NaHg2InS4 (Cm)

NaHg2InS4 was modelled from AgHg2InS4 (Cm; itself a constructed crystal) by replacing Ag by Na.

We optimised the atoms and lattice with plane-wave r2SCAN in VASP, keeping the symmetry. We then ran the hybrid HSE06 (VASP) on the result. For comparison we relaxed it with PBEsol (VASP).

Computing times, on virtual CPUs of a shared Intel Xeon server
Method | k-points | One run
r2SCAN (VASP) | 7×4×7 | 4.6 min on 12 CPUs
PBEsol (VASP) | 7×4×7 | 3.5 min on 2 CPUs
HSE06 (VASP) | 4×3×4 | 11 min on 16 CPUs
One run is the wall time to compute the 8-atom cell from scratch, at fixed geometry with those k-points, plus any analysis of its bands, orbitals and charges, which differs between methods. Semilocal runs correct the energies, forces and stresses of HSE06 (VASP) for a coarse k-mesh, and a single run's time leaves them out.

Spin-orbit coupling is left out of the properties listed below, though the crystal holds Hg. The formation energy's elemental references include the S8 molecule. Optical values are for the mean permittivity over polarisations, from direct transitions, broadened by 0.1 eV or more, and lack excitons, local fields and phonons. They have a k-mesh of their own (10×6×10), which can leave them a few per cent off. For HSE06 they come from the transitions of r2SCAN, all moved by the difference between the direct gaps, which can jump by a few tenths of an eV where that gap changes its k-point or its bands. The onset of absorption is not the band gap. In tests on known crystals, it was typically 23% too low in PBEsol and 8% too low in r2SCAN, but 9% too high with the hybrid HSE06. In tests on transparent crystals, the index at 589 nm was typically 11% too high in PBEsol and 6% too high in r2SCAN, and 3 or 4% off with the hybrid HSE06. The HSE06 k-mesh is coarse, which can put its gap about 0.1 eV off.

Property | Method and value
Band gap (eV) | r2SCAN gives 0.77, HSE06 gives 1.36, PBEsol gives 0.39
Formation energy (eV/atom) | r2SCAN gives −0.597, PBEsol gives −0.478
Volume per atom (Å³) | r2SCAN gives 26.37, PBEsol gives 25.90
Onset of strong absorption (10 per μm), in eV | r2SCAN gives 2.23, HSE06 gives 2.57, PBEsol gives 1.92
Reflectance at 589 nm (%) | r2SCAN gives 21.4, HSE06 gives 19.8, PBEsol gives 23.3
Refractive index at 589 nm | r2SCAN gives 2.65, HSE06 gives 2.55, PBEsol gives 2.74

In r2SCAN the gap is direct; the valence edge is mainly S p and Hg d; the conduction edge is mainly Hg s and S s.

At 0 K, the machine-learned potential PET-MAD-S 1.6 finds a vibration that is very soft or unstable.

The crystal is monoclinic (Cm). Its primitive cell in extended XYZ format, in Å:
8
Lattice="0 4.1591 0 -3.4298 0 6.6649 7.6643 -2.0796 -0.1054" pbc="T T T"
S 5.825 2.08 2.011
S 0.505 2.08 4.65
S 4.06 0 5.013
S 2.269 0 1.224
Na 7.539 2.08 -0.055
In -1.763 2.08 3.567
Hg 3.549 2.08 0.644
Hg 1.907 0 3.711